Relaxed structures: Pm-3m TaIr3(100) on P63/mmc PtSn(10-10)

6 cells of TaIr3(100) on 4 of PtSn(10-10), with [011] along [0001]; the film is strained by +0.1% and −0.5% in the plane and +0.3% along its normal. The learned potential PET-MAD placed the film on the substrate, for up to three pairs of terminations. DFT then relaxed up to 6 Å on each side of the interface, with the rest of the substrate held and the rest of the film rigid, and the same atoms of each slab alone.

The interface (54 Ir, 32 Pt, 32 Sn and 18 Ta atoms), relaxed in r2SCAN+rVV10:
136
Lattice="0 5.4663 0 -16.5122 0 0 0 0 38.4" pbc="T T F"
Sn -12.386 1.37 7.121
Sn -8.258 1.37 7.121
Sn -4.129 1.37 7.121
Sn -0.001 1.37 7.121
Pt -14.452 2.757 8.177
Pt -10.324 2.757 8.177
Pt -6.196 2.757 8.177
Pt -2.068 2.757 8.177
Pt -14.452 5.452 8.181
Pt -10.324 5.452 8.181
Pt -6.196 5.452 8.181
Pt -2.068 5.452 8.181
Sn -12.385 4.101 9.314
Sn -8.257 4.101 9.314
Sn -4.129 4.101 9.314
Sn -0.001 4.101 9.314
Sn -14.446 1.369 10.512
Sn -10.318 1.369 10.512
Sn -6.19 1.369 10.512
Sn -2.062 1.369 10.512
Pt -12.385 2.734 11.694
Pt -8.257 2.734 11.694
Pt -4.129 2.734 11.694
Pt -0.001 2.734 11.694
Pt -12.386 5.465 11.692
Pt -8.258 5.465 11.692
Pt -4.13 5.465 11.692
Pt -0.002 5.465 11.692
Sn -14.448 4.1 12.867
Sn -10.32 4.1 12.867
Sn -6.192 4.1 12.867
Sn -2.064 4.1 12.867
Sn -12.384 1.367 14.059
Sn -8.256 1.367 14.059
Sn -4.128 1.367 14.059
Sn 0 1.367 14.059
Pt -10.386 0.006 15.211
Pt -6.128 0.007 15.21
Pt -14.385 2.724 15.21
Pt -2.129 2.725 15.212
Pt -10.342 2.736 15.285
Pt -6.17 2.737 15.285
Pt -14.426 5.461 15.284
Pt -2.086 5.461 15.285
Sn 0 3.977 16.261
Sn -8.256 4.221 16.26
Sn -12.386 4.097 16.593
Sn -4.13 4.099 16.593
Sn -10.476 1.311 17.638
Sn -6.045 1.312 17.637
Sn -14.301 1.416 17.637
Sn -2.22 1.417 17.638
Pt -0.006 0.085 18.419
Pt -8.262 2.644 18.415
Pt -8.259 0.034 18.61
Pt -0.003 2.694 18.61
Pt -12.301 0.027 19.149
Pt -4.221 0.023 19.147
Pt -12.476 2.705 19.146
Pt -4.046 2.701 19.148
Sn -10.119 3.97 19.624
Sn -6.402 3.967 19.621
Sn -14.656 4.226 19.62
Sn -1.865 4.222 19.623
Ta -0.008 0.149 21.618
Ta -8.264 2.572 21.616
Ir -0.01 2.796 21.598
Ir -8.266 5.393 21.599
Ta -11.08 0.107 21.727
Ta -5.451 0.106 21.726
Ta -13.707 2.616 21.725
Ta -2.823 2.615 21.726
Ir -11.023 2.735 21.729
Ir -5.507 2.735 21.729
Ir -13.763 5.454 21.73
Ir -2.768 5.454 21.729
Ir -15.166 1.37 23.575
Ir -12.393 1.362 23.64
Ir -9.62 1.353 23.575
Ir -6.91 1.353 23.575
Ir -4.137 1.361 23.64
Ir -1.364 1.369 23.575
Ir -15.156 4.099 23.567
Ir -12.393 4.094 23.61
Ir -9.63 4.089 23.567
Ir -6.9 4.089 23.567
Ir -4.137 4.094 23.61
Ir -1.375 4.099 23.567
Ir -0.009 2.725 25.546
Ir -8.265 5.463 25.546
Ir -13.78 0 25.558
Ir -2.751 0 25.558
Ta -13.78 2.748 25.587
Ir -11.007 2.723 25.558
Ta -8.265 2.741 25.582
Ir -5.524 2.723 25.558
Ta -2.751 2.748 25.587
Ta -11.007 5.44 25.587
Ta -5.524 5.44 25.587
Ta -0.009 5.447 25.582
Ir -15.146 1.361 27.49
Ir -12.393 1.361 27.489
Ir -9.642 1.361 27.49
Ir -6.889 1.361 27.489
Ir -4.138 1.361 27.49
Ir -1.385 1.361 27.489
Ir -15.145 4.094 27.489
Ir -12.394 4.094 27.49
Ir -9.641 4.094 27.489
Ir -6.89 4.094 27.49
Ir -4.137 4.094 27.489
Ir -1.386 4.094 27.49
Ta -13.767 2.728 29.505
Ir -11.018 2.726 29.464
Ta -8.263 2.728 29.505
Ir -5.514 2.726 29.464
Ta -2.759 2.728 29.505
Ir -0.009 2.726 29.464
Ir -13.77 5.46 29.464
Ta -11.015 5.461 29.505
Ir -8.266 5.46 29.464
Ta -5.511 5.461 29.505
Ir -2.762 5.46 29.464
Ta -0.007 5.461 29.505
Ir -15.142 1.361 31.296
Ir -12.391 1.358 31.296
Ir -9.638 1.361 31.296
Ir -6.887 1.358 31.296
Ir -4.134 1.361 31.296
Ir -1.383 1.358 31.296
Ir -15.143 4.091 31.296
Ir -12.39 4.094 31.296
Ir -9.639 4.091 31.296
Ir -6.886 4.094 31.296
Ir -4.135 4.091 31.296
Ir -1.382 4.094 31.296

The strained slab of Pm-3m TaIr3(100) alone (54 Ir and 18 Ta atoms), relaxed in r2SCAN+rVV10:
72
Lattice="0 5.4663 0 -16.5122 0 0 0 0 23.04" pbc="T T F"
Ir -11.025 2.727 6.733
Ir -5.521 2.727 6.733
Ir -0.017 2.727 6.733
Ir -13.777 5.46 6.733
Ir -8.273 5.46 6.733
Ir -2.769 5.46 6.733
Ta -13.775 2.73 6.75
Ta -8.271 2.73 6.75
Ta -2.767 2.73 6.75
Ta -11.023 5.462 6.75
Ta -5.519 5.463 6.75
Ta -0.015 5.462 6.75
Ir -15.153 1.361 8.612
Ir -12.401 1.361 8.612
Ir -9.649 1.361 8.612
Ir -6.897 1.361 8.612
Ir -4.144 1.361 8.612
Ir -1.393 1.361 8.612
Ir -15.153 4.095 8.612
Ir -12.401 4.095 8.612
Ir -9.649 4.094 8.612
Ir -6.897 4.094 8.612
Ir -4.144 4.094 8.612
Ir -1.393 4.094 8.612
Ta -13.776 2.728 10.62
Ir -11.024 2.728 10.572
Ta -8.272 2.729 10.62
Ir -5.52 2.728 10.572
Ta -2.768 2.729 10.62
Ir -0.016 2.728 10.572
Ir -13.776 5.461 10.572
Ta -11.024 5.462 10.62
Ir -8.272 5.461 10.572
Ta -5.52 5.462 10.62
Ir -2.768 5.461 10.572
Ta -0.016 5.462 10.62
Ir -15.153 1.362 12.511
Ir -12.4 1.362 12.51
Ir -9.649 1.362 12.511
Ir -6.896 1.362 12.51
Ir -4.145 1.362 12.511
Ir -1.392 1.362 12.51
Ir -15.152 4.095 12.51
Ir -12.401 4.095 12.511
Ir -9.648 4.095 12.51
Ir -6.897 4.095 12.511
Ir -4.144 4.095 12.51
Ir -1.393 4.095 12.511
Ta -13.774 2.729 14.526
Ir -11.025 2.727 14.485
Ta -8.27 2.729 14.526
Ir -5.521 2.727 14.485
Ta -2.766 2.729 14.526
Ir -0.017 2.727 14.485
Ir -13.777 5.46 14.485
Ta -11.022 5.462 14.526
Ir -8.273 5.46 14.485
Ta -5.518 5.462 14.526
Ir -2.769 5.46 14.485
Ta -0.014 5.462 14.526
Ir -15.149 1.361 16.317
Ir -12.398 1.359 16.317
Ir -9.645 1.361 16.317
Ir -6.894 1.359 16.317
Ir -4.141 1.361 16.317
Ir -1.39 1.359 16.317
Ir -15.15 4.092 16.317
Ir -12.397 4.095 16.317
Ir -9.646 4.092 16.317
Ir -6.893 4.095 16.317
Ir -4.142 4.092 16.317
Ir -1.389 4.095 16.317

The interface (54 Ir, 32 Pt, 32 Sn and 18 Ta atoms), relaxed in r2SCAN+rVV10:
136
Lattice="0 5.4663 0 -16.5122 0 0 0 0 38.4" pbc="T T F"
Sn -12.386 1.37 7.154
Sn -8.258 1.37 7.154
Sn -4.129 1.37 7.154
Sn -0.001 1.37 7.154
Pt -14.452 2.757 8.211
Pt -10.324 2.757 8.211
Pt -6.196 2.757 8.211
Pt -2.068 2.757 8.211
Pt -14.452 5.452 8.214
Pt -10.324 5.452 8.214
Pt -6.196 5.452 8.214
Pt -2.068 5.452 8.214
Sn -12.385 4.101 9.348
Sn -8.257 4.101 9.348
Sn -4.129 4.101 9.348
Sn -0.001 4.101 9.348
Sn -14.446 1.369 10.546
Sn -10.318 1.369 10.546
Sn -6.19 1.369 10.546
Sn -2.062 1.369 10.546
Pt -12.385 2.734 11.727
Pt -8.257 2.734 11.727
Pt -4.129 2.734 11.727
Pt -0.001 2.734 11.727
Pt -12.386 5.465 11.725
Pt -8.258 5.465 11.725
Pt -4.13 5.465 11.725
Pt -0.002 5.465 11.725
Sn -14.448 4.1 12.901
Sn -10.32 4.1 12.901
Sn -6.192 4.1 12.901
Sn -2.064 4.1 12.901
Sn -12.384 1.367 14.093
Sn -8.256 1.367 14.093
Sn -4.128 1.367 14.093
Sn 0 1.367 14.093
Pt -14.398 0.003 15.283
Pt -10.371 0.003 15.283
Pt -6.143 0 15.279
Pt -2.114 0 15.279
Pt -14.398 2.728 15.284
Pt -10.37 2.728 15.284
Pt -6.143 2.732 15.279
Pt -2.113 2.732 15.28
Sn -16.508 4.099 16.28
Sn -8.261 4.099 16.279
Sn -4.128 4.098 16.639
Sn -12.384 4.098 16.654
Sn -14.295 1.364 17.68
Sn -10.476 1.364 17.68
Sn -6.032 1.364 17.674
Sn -2.227 1.364 17.674
Pt -8.257 0.053 18.521
Pt -0.001 0.053 18.522
Pt -8.257 2.676 18.519
Pt -0.001 2.676 18.52
Pt -12.385 0.029 19.099
Pt -4.13 0.014 19.087
Pt -12.385 2.698 19.1
Pt -4.13 2.713 19.087
Sn -14.704 4.096 19.746
Sn -10.067 4.096 19.745
Sn -6.419 4.096 19.723
Sn -1.841 4.096 19.721
Ir -16.507 0.017 21.564
Ir -8.261 0.017 21.563
Ir -16.507 2.707 21.563
Ir -8.261 2.708 21.563
Ir -13.706 0.028 21.699
Ir -11.062 0.028 21.699
Ir -5.459 0.049 21.682
Ir -2.797 0.05 21.682
Ir -13.706 2.697 21.699
Ir -11.062 2.697 21.699
Ir -5.459 2.675 21.681
Ir -2.797 2.675 21.682
Ta -15.152 1.362 23.434
Ta -9.617 1.362 23.434
Ta -6.904 4.095 23.389
Ta -1.352 4.095 23.39
Ir -6.891 1.362 23.522
Ir -1.366 1.362 23.522
Ir -15.155 4.095 23.502
Ta -12.384 4.095 23.489
Ir -9.613 4.095 23.502
Ir -4.128 4.095 23.541
Ir -12.384 1.362 23.606
Ta -4.128 1.362 23.584
Ir -13.772 2.731 25.497
Ir -10.997 2.731 25.497
Ir -8.255 2.731 25.484
Ir -5.513 2.732 25.487
Ir -2.743 2.732 25.487
Ir -0.001 2.731 25.484
Ir -13.772 5.459 25.497
Ir -10.997 5.459 25.497
Ir -8.255 5.46 25.484
Ir -5.513 5.458 25.487
Ir -2.743 5.458 25.487
Ir -0.001 5.46 25.484
Ta -15.137 1.363 27.377
Ir -12.384 1.362 27.422
Ta -9.633 1.363 27.377
Ir -6.88 1.362 27.422
Ta -4.129 1.363 27.377
Ir -1.375 1.362 27.422
Ir -15.136 4.095 27.422
Ta -12.385 4.096 27.377
Ir -9.632 4.095 27.422
Ta -6.881 4.096 27.377
Ir -4.127 4.095 27.422
Ta -1.377 4.096 27.377
Ir -13.761 2.728 29.384
Ir -11.007 2.728 29.385
Ir -8.257 2.728 29.384
Ir -5.503 2.728 29.385
Ir -2.753 2.728 29.384
Ir 0.001 2.728 29.385
Ir -13.759 5.461 29.385
Ir -11.009 5.461 29.384
Ir -8.255 5.461 29.385
Ir -5.505 5.461 29.384
Ir -2.751 5.461 29.385
Ir -0.001 5.461 29.384
Ta -15.135 1.364 31.269
Ir -12.382 1.361 31.271
Ta -9.63 1.364 31.269
Ir -6.878 1.361 31.271
Ta -4.127 1.364 31.269
Ir -1.374 1.361 31.271
Ir -15.134 4.095 31.271
Ta -12.383 4.097 31.269
Ir -9.63 4.095 31.271
Ta -6.878 4.097 31.269
Ir -4.126 4.095 31.271
Ta -1.374 4.097 31.269

The strained slab of Pm-3m TaIr3(100) alone (54 Ir and 18 Ta atoms), relaxed in r2SCAN+rVV10:
72
Lattice="0 5.4663 0 -16.5122 0 0 0 0 23.04" pbc="T T F"
Ir -13.759 2.728 6.722
Ir -11.007 2.728 6.722
Ir -8.255 2.728 6.722
Ir -5.503 2.728 6.722
Ir -2.751 2.728 6.722
Ir 0.001 2.728 6.722
Ir -13.759 5.461 6.722
Ir -11.007 5.461 6.722
Ir -8.255 5.461 6.722
Ir -5.503 5.461 6.722
Ir -2.751 5.461 6.722
Ir 0.001 5.461 6.722
Ta -15.135 1.362 8.48
Ta -9.631 1.361 8.48
Ta -4.127 1.362 8.48
Ta -12.383 4.095 8.48
Ta -6.879 4.095 8.48
Ta -1.375 4.095 8.48
Ir -12.383 1.361 8.59
Ir -6.879 1.361 8.59
Ir -1.375 1.361 8.59
Ir -15.135 4.095 8.59
Ir -9.631 4.095 8.59
Ir -4.127 4.095 8.59
Ir -13.759 2.728 10.527
Ir -11.007 2.728 10.527
Ir -8.255 2.728 10.527
Ir -5.503 2.728 10.527
Ir -2.751 2.728 10.527
Ir 0.001 2.728 10.527
Ir -13.759 5.461 10.527
Ir -11.007 5.461 10.527
Ir -8.255 5.461 10.527
Ir -5.503 5.461 10.527
Ir -2.751 5.461 10.527
Ir 0.001 5.461 10.527
Ta -15.136 1.362 12.421
Ta -9.632 1.362 12.421
Ta -4.128 1.362 12.421
Ta -12.384 4.095 12.421
Ta -6.88 4.095 12.421
Ta -1.376 4.095 12.421
Ir -12.383 1.361 12.467
Ir -6.878 1.361 12.467
Ir -1.374 1.361 12.467
Ir -15.134 4.094 12.467
Ir -9.63 4.094 12.467
Ir -4.126 4.094 12.467
Ir -16.51 2.727 14.43
Ir -13.76 2.727 14.428
Ir -11.006 2.727 14.43
Ir -8.256 2.727 14.428
Ir -5.502 2.727 14.43
Ir -2.752 2.727 14.428
Ir -13.758 5.46 14.43
Ir -11.008 5.46 14.428
Ir -8.254 5.46 14.43
Ir -5.504 5.46 14.428
Ir -2.75 5.46 14.43
Ir 0 5.46 14.428
Ta -15.133 1.363 16.314
Ir -12.381 1.361 16.316
Ta -9.629 1.363 16.314
Ir -6.877 1.361 16.316
Ta -4.125 1.363 16.314
Ir -1.373 1.361 16.316
Ir -15.133 4.094 16.316
Ta -12.382 4.096 16.314
Ir -9.629 4.094 16.316
Ta -6.877 4.096 16.314
Ir -4.125 4.094 16.316
Ta -1.373 4.096 16.314
